Relaxed surfaces of Y5WTaO12 (P-1)

Miller indices refer to the conventional cell with roughly a = 6.8 Å, b = 11.6 Å, c = 7.4 Å, alpha = 90.0°, beta = 106.0°, gamma = 115.1°. A slab's termination, or an adsorbate's site, needn't be the most stable one. Unless it was free, the lattice is the bulk crystal's, which may come from another functional.

A (01-1) slab (48 O, 4 Ta, 4 W and 20 Y atoms), relaxed in r2SCAN:
76
Lattice="6.862 0 0 -0.004 11.8606 0 0 0 26.8487" pbc="T T F"
O 1.59 2.765 7.711
O 5.76 1.932 7.915
O 2.243 11.85 7.958
O 5.599 6.065 8.103
Ta 0.683 1.136 8.198
O 2.329 7.939 8.176
O 6.515 11.295 8.326
Y 5.089 3.966 8.716
Y 0.81 6.427 8.77
Y 4.465 7.906 8.819
Y 4.428 0.212 8.878
O 2.906 5.007 8.881
Y 1.449 9.867 8.881
O 3.584 2.247 9.624
W 1.976 3.368 9.624
O 0.201 4.217 9.643
O 6.72 8.256 9.565
O 3.68 10.005 9.552
O 0.904 1.553 10.017
O 4.013 6.968 10.7
W 2.968 5.137 10.931
O 4.729 4.266 11.03
O 1.325 6.245 11.017
O 4.938 0.251 11.098
O 1.214 10.325 11.087
O 2.033 3.512 11.662
Y 0.51 8.248 11.763
Y 3.384 10.52 11.764
Y 0.279 0.47 11.919
Y 3.996 2.146 11.941
Y 6.785 4.481 11.992
O 5.255 9.095 12.304
O 2.476 0.554 12.618
Ta 4.193 7.277 12.606
O 6.114 2.399 12.667
O 5.98 6.497 12.701
O 2.621 8.438 12.683
O 3.252 5.657 13.002
O 6.527 11.297 13.847
O 3.799 10.457 14.147
O 3.669 2.695 14.182
O 0.445 4.539 14.231
O 0.296 8.516 14.165
Ta 5.586 9.676 14.243
O 4.524 7.859 14.545
Y 2.998 0.612 14.857
Y 5.787 2.947 14.908
Y 2.642 4.623 14.929
Y 6.395 6.434 15.084
Y 2.407 8.706 15.086
O 0.888 1.582 15.186
O 5.054 0.827 15.819
O 4.845 4.842 15.75
O 1.703 6.629 15.761
O 1.592 10.709 15.831
W 6.811 11.817 15.917
O 5.766 9.986 16.149
O 2.017 3.541 16.832
O 2.72 0.876 17.206
W 0.945 1.725 17.225
O 6.199 2.847 17.224
O 6.099 6.949 17.297
O 3.059 8.698 17.284
O 0.015 0.087 17.968
Y 5.355 4.882 17.97
Y 1.468 7.087 17.968
Y 5.314 9.048 18.03
Y 4.694 1.127 18.132
Y 2.107 10.527 18.079
O 3.264 5.659 18.523
Ta 2.238 3.957 18.65
O 0.588 9.015 18.673
O 4.18 10.889 18.746
O 4.023 3.161 18.933
O 0.674 5.104 18.891
O 1.331 2.328 19.137

A (01-1) slab (48 O, 4 Ta, 4 W and 20 Y atoms), relaxed in r2SCAN:
76
Lattice="6.862 0 0 -0.004 11.8606 0 0 0 26.9849" pbc="T T F"
O 3.967 6.88 7.626
O 1.945 3.468 7.945
O 1.347 6.106 8.132
O 4.57 4.202 8.213
O 1.163 10.299 8.233
O 4.83 0.235 8.288
W 2.876 5.042 8.261
Y 0.663 8.254 8.874
Y 3.286 10.621 8.881
Y 0.109 0.304 8.968
Y 3.911 2.126 8.954
Y 6.775 4.418 8.981
O 5.323 9.145 9.256
Ta 4.293 7.35 9.357
O 2.351 0.604 9.628
O 6.111 2.37 9.608
O 6.045 6.519 9.643
O 2.688 8.483 9.68
O 3.371 5.855 10.113
O 6.521 11.283 10.874
O 3.666 2.67 11.123
O 0.417 4.514 11.142
O 0.345 8.531 11.128
O 3.807 10.494 11.116
Ta 5.557 9.605 11.298
O 4.593 7.93 11.617
Y 2.998 0.609 11.868
Y 5.777 2.928 11.86
Y 2.636 4.64 11.858
Y 6.379 6.426 12.016
O 0.907 1.617 12.112
Y 2.441 8.675 12.074
O 4.848 4.83 12.684
O 1.689 6.612 12.719
O 5.075 0.831 12.765
O 1.6 10.72 12.786
W 6.835 11.822 12.856
O 5.784 10.014 13.174
O 2.026 3.557 13.81
W 0.975 1.749 14.129
O 2.74 0.879 14.22
O 6.21 2.851 14.199
O 6.122 6.959 14.266
O 2.963 8.74 14.301
O 0.045 0.093 14.873
Y 5.37 4.895 14.911
Y 1.432 7.144 14.969
Y 4.816 1.101 15.117
Y 5.175 8.93 15.127
Y 2.034 10.643 15.124
O 3.217 5.64 15.368
Ta 2.253 3.966 15.687
O 0.531 9.057 15.842
O 4.004 3.077 15.869
O 0.604 5.04 15.856
O 4.145 10.901 15.862
O 1.29 2.287 16.111
O 4.439 7.715 16.872
O 5.122 5.087 17.305
O 1.765 7.052 17.342
O 5.464 1.106 17.357
O 1.699 11.2 17.377
Ta 3.517 6.22 17.628
O 2.488 4.426 17.729
Y 0.844 1.406 18.017
Y 1.036 9.153 18.004
Y 3.899 11.445 18.031
Y 4.525 2.95 18.104
Y 0.285 5.317 18.111
O 2.985 1.475 18.697
W 4.935 8.528 18.724
O 6.647 3.272 18.752
O 3.241 9.369 18.772
O 6.464 7.464 18.853
O 5.865 10.102 19.04
O 3.843 6.69 19.359

A (001) slab (48 O, 4 Ta, 4 W and 20 Y atoms), relaxed in r2SCAN with the first 32 atoms held:
76
Lattice="6.862 0 0 -1.9725 10.4957 0 0 0 28.3175" pbc="T T F"
O 5.771 2.023 11.541
O 0.186 4.798 11.534
O 1.326 7.276 11.528
O 2.62 10.029 11.535
Ta 0.689 1.46 12.118
W 1.94 4.153 12.117
W 2.949 6.343 12.117
Ta 4.201 9.036 12.117
O 2.269 0.467 12.7
O 3.563 3.22 12.706
O 4.703 5.698 12.7
O -0.882 8.473 12.693
Y 4.372 1.164 13.325
Y -0.097 6.427 13.311
O 6.498 0.171 13.389
O 0.881 2.855 13.435
O 3.26 7.988 13.434
O 2.004 5.451 13.674
Y -0.462 9.804 14.644
Y 4 4.513 14.665
O 4.935 2.493 15.104
O -0.751 5.142 15.091
O 0.441 7.784 15.079
O 1.704 10.372 15.092
Y 0.282 3.135 15.618
Y 2.639 8.277 15.61
O 1.217 1.041 16.136
O 2.48 3.628 16.149
O 3.672 6.27 16.137
O 4.848 8.919 16.124
Y 3.383 1.608 16.584
Y -1.079 6.899 16.563
Y 6.069 3.532 7.777
Y 1.625 8.851 7.794
O 1.203 4.121 8.191
O 2.479 6.943 8.184
O 0.096 1.672 8.287
O 3.637 9.355 8.279
Y 2.186 2.228 8.739
Y 4.562 7.401 8.736
O 5.639 5.335 9.034
O 3.179 0.112 9.096
O 4.446 2.733 9.074
O -0.024 8.007 9.057
Y 0.967 5.937 9.447
Y 5.413 0.673 9.516
O 2.903 5.038 10.561
O 1.672 2.502 10.825
O 4.045 7.61 10.823
O -1.593 10.317 10.846
Y 4.997 4.069 10.939
Y 0.529 9.321 10.94
O 0.881 5.974 17.643
O -0.411 3.438 17.831
O 1.984 8.599 17.825
O 5.241 0.755 17.863
Y 2.998 4.993 17.891
Y -1.488 10.269 17.905
O 2.592 0.453 18.488
O 3.772 2.963 18.489
O 5.092 5.725 18.492
O -0.642 8.168 18.492
Ta 5.584 2.345 19.23
W -0.039 5.022 19.198
W 1.01 7.297 19.191
Ta 2.26 9.969 19.222
O 0.328 1.401 19.64
O 1.572 4.127 19.6
O 2.739 6.633 19.587
O 4.029 9.347 19.628
Y 2.349 2.105 19.936
Y 4.746 7.359 19.989
O 4.358 1.163 20.365
O 5.738 3.811 20.414
O 1.263 8.895 20.415
O -0.151 6.457 20.616

A (02-1) slab (72 O, 6 Ta, 6 W and 30 Y atoms), relaxed in r2SCAN:
114
Lattice="6.862 0 0 1.9644 16.4525 0 0 0 27.4855" pbc="T T F"
O 7.768 10.17 6.924
O 3.354 2.029 7.008
O 4.761 11.422 7.647
Y 4.966 3.438 7.739
Y 2.498 11.637 7.666
O 5.612 5.463 7.901
O 5.391 8.62 7.858
Ta 6.217 10.236 7.927
O 3.123 13.623 7.968
O 1.209 0.457 8.1
O 7.169 3.173 8.08
W 1.952 2.185 8.195
O 2.878 4.279 8.317
O 7.273 12.233 8.477
Y 0.86 5.495 8.623
Y 5.314 13.67 8.572
O 2.345 7.137 8.714
O 6.824 15.237 8.668
Y 4.535 6.939 9.143
Y 2.203 15.284 9.174
O 4.793 2.592 9.818
O 2.35 10.847 9.774
O 6.551 10.069 9.865
Y 3.944 0.23 10.031
W 2.926 3.392 10.084
O 6.789 6.832 10.142
Y 1.497 8.499 10.132
O 4.423 14.95 10.108
O 2.018 1.631 10.245
Ta 7.601 11.917 10.397
O 1.244 4.342 10.593
O 4.005 5.21 10.63
O 5.724 12.515 10.59
O 1.651 13.525 10.747
O 6.058 0.259 10.783
O 3.661 8.503 10.813
Y 6.787 2.376 10.908
Y 4.439 10.549 11.011
Y 7.351 5.928 12.123
Y 4.967 14.137 12.1
O 3.259 3.076 12.239
O 5.98 3.966 12.314
O 1.222 8.127 12.332
O 7.751 11.347 12.271
O 3.566 12.173 12.328
O 5.619 16.322 12.273
Ta 4.184 4.75 12.467
W 1.94 13.181 12.803
O 2.884 14.984 12.774
O 5.253 6.518 12.944
O 0.419 1.582 12.984
O 2.61 5.769 13.031
Y 3.398 8.008 13.028
O 4.969 9.779 12.989
O 7.042 13.991 13.037
Y 7.742 16.3 12.988
Y 2.597 1.374 13.665
Y 7.182 9.678 13.821
O 4.701 13.514 14.448
O 4.81 1.274 14.497
Y 6.381 3.045 14.457
O 4.526 4.535 14.541
O 7.169 5.283 14.454
O 2.498 9.471 14.501
Y 4.001 11.205 14.497
O 1.997 12.521 14.712
W 2.942 14.325 14.682
Ta 5.595 6.303 15.018
O 1.695 2.925 15.154
O 3.799 7.086 15.172
O 6.52 7.976 15.246
O 6.125 11.183 15.212
O 8.178 15.333 15.158
O 3.993 16.158 15.214
Y 2.428 5.125 15.362
Y 6.777 13.368 15.385
Y 5.34 0.504 16.474
Y 2.992 8.676 16.577
O 6.118 2.55 16.672
O 3.721 10.794 16.703
O 3.23 13.98 16.739
O 5.774 5.843 16.855
O 1.673 6.711 16.893
O 6.019 14.991 16.896
Ta 4.142 15.589 17.088
O 7.761 9.422 17.24
O 2.99 4.221 17.344
Y 1.42 2.554 17.354
W 6.853 7.66 17.402
O 7.32 12.555 17.378
Y 5.835 10.822 17.454
O 3.228 0.984 17.62
O 0.567 0.206 17.711
O 4.986 8.461 17.667
Y 5.244 4.114 18.343
Y 2.679 12.221 18.311
O 0.572 3.916 18.771
O 4.919 12.268 18.817
Y 2.057 5.558 18.862
Y 6.43 13.836 18.914
O 4.471 15.272 19.009
O 6.901 6.774 19.168
W 7.827 8.868 19.291
O 2.611 7.88 19.405
O 1.708 10.596 19.386
O 1.759 13.883 19.518
Ta 3.562 0.816 19.559
O 4.388 2.432 19.627
O 4.167 5.59 19.585
Y 4.813 7.615 19.747
Y 2.383 15.868 19.82
O 6.983 16.084 19.839
O 6.425 9.023 20.477
O 2.011 0.883 20.562

A (-121) slab (72 O, 6 Ta, 6 W and 30 Y atoms), relaxed in r2SCAN:
114
Lattice="8.5847 0 0 3.9155 13.1483 0 0 0 27.4982" pbc="T T F"
O 5.047 9.414 6.851
O 2.804 2.782 7.031
O 4.927 5.31 7.602
Y 5.783 7.432 7.672
Y 3.796 0.861 7.773
Ta 3.373 4.287 7.949
O 2.05 5.533 7.869
O 7.504 6.225 7.94
O 9.463 12.845 7.946
O 3.907 11.743 8.102
W 5.41 10.638 8.164
O 7.173 9.181 8.32
O 6.787 12.017 8.263
O 4.999 2.706 8.504
Y 6.944 4.163 8.593
Y 8.886 10.759 8.62
O 8.031 2.265 8.705
O 10.033 8.875 8.676
Y 9.263 6.835 9.145
Y 7.38 0.104 9.194
O 3.1 1.349 9.845
O 5.055 7.705 9.804
O 3.147 4.063 9.892
Y 1.075 2.73 10.081
O 8.485 4.68 10.113
Y 3.014 9.328 10.083
W 6.268 9.333 10.073
O 10.371 11.249 10.152
O 4.906 10.739 10.31
Ta 4.618 2.532 10.437
O 5.748 4.138 10.603
O 7.748 7.822 10.638
O 7.654 10.656 10.589
O 5.876 1.16 10.746
O 0.501 0.687 10.785
O 2.409 7.236 10.798
Y 6.211 12.521 10.913
Y 4.191 5.928 11.001
Y 7.536 4.415 12.133
Y 9.386 10.933 12.117
O 5.887 9.095 12.227
O 4.049 2.531 12.316
O 9.443 3.122 12.303
O 5.996 6.258 12.335
O 11.291 9.656 12.307
O 7.968 12.853 12.321
Ta 7.258 7.765 12.47
W 5.473 0.971 12.812
O 10.828 12.681 12.781
O 8.672 6.265 12.94
Y 8.749 1.073 13.009
O 6.777 2.417 13.033
O 3.311 5.655 13.01
Y 10.636 7.619 13.016
O 8.658 8.998 13.048
O 5.296 12.255 12.983
Y 4.455 10.229 13.669
Y 2.607 3.554 13.829
O 1.766 1.528 14.515
O 6.988 4.785 14.45
Y 5.011 6.164 14.483
O 3.751 8.128 14.488
O 8.869 11.366 14.465
Y 6.898 12.71 14.489
O 6.974 7.518 14.558
O 4.818 1.102 14.717
W 10.174 12.812 14.686
Ta 8.388 6.018 15.029
O 7.678 0.93 15.178
O 4.355 4.128 15.191
O 9.65 7.526 15.163
O 6.203 10.661 15.196
O 11.597 11.253 15.183
O 9.759 4.689 15.271
Y 6.26 2.85 15.381
Y 8.11 9.369 15.365
Y 2.871 7.855 16.497
Y 0.851 1.262 16.585
O 4.652 6.547 16.7
O 6.56 13.096 16.713
O 9.77 12.623 16.753
O 7.993 3.127 16.909
O 7.898 5.961 16.86
O 9.899 9.645 16.895
Ta 11.028 11.251 17.061
O 2.155 3.044 17.188
O 5.275 2.534 17.347
Y 4.048 4.456 17.416
W 9.379 4.451 17.426
O 7.161 9.103 17.385
Y 5.986 11.053 17.417
O 3.915 9.72 17.606
O 2.007 6.078 17.694
O 3.961 12.434 17.653
Y 4.35 0.531 18.305
Y 6.383 6.949 18.353
O 5.614 4.908 18.822
O 7.615 11.518 18.793
Y 6.761 3.024 18.879
Y 8.702 9.62 18.905
O 10.647 11.077 18.995
O 8.859 1.766 19.235
O 8.473 4.602 19.178
W 1.652 3.145 19.334
O 3.155 2.04 19.396
Ta 3.688 9.496 19.549
O 6.183 0.938 19.552
O 8.142 7.558 19.558
O 5.012 8.25 19.629
Y 11.85 12.922 19.725
Y 9.863 6.352 19.826
O 10.719 8.473 19.896
O 4.258 11.001 20.467
O 2.014 4.369 20.647
